Relaxed surfaces of KLiS (P4/nmm)

Miller indices refer to the conventional cell with roughly a = 4.3 Å, c = 6.9 Å. A slab's termination, or an adsorbate's site, needn't be the most stable one. Unless it was free, the lattice is the bulk crystal's, which may come from another functional.

A (001) slab (4 K, 4 Li and 4 S atoms), relaxed in r2SCAN:
12
Lattice="4.3093 0 0 0 4.3093 0 0 0 27.2512" pbc="T T F"
K 1.077 1.077 7.793
S 3.232 3.232 8.83
Li 3.232 1.077 10.146
Li 1.077 3.232 10.146
S 1.077 1.077 11.453
K 3.232 3.232 12.515
K 1.077 1.077 14.736
S 3.232 3.232 15.798
Li 3.232 1.077 17.105
Li 1.077 3.232 17.105
S 1.077 1.077 18.421
K 3.232 3.232 19.458
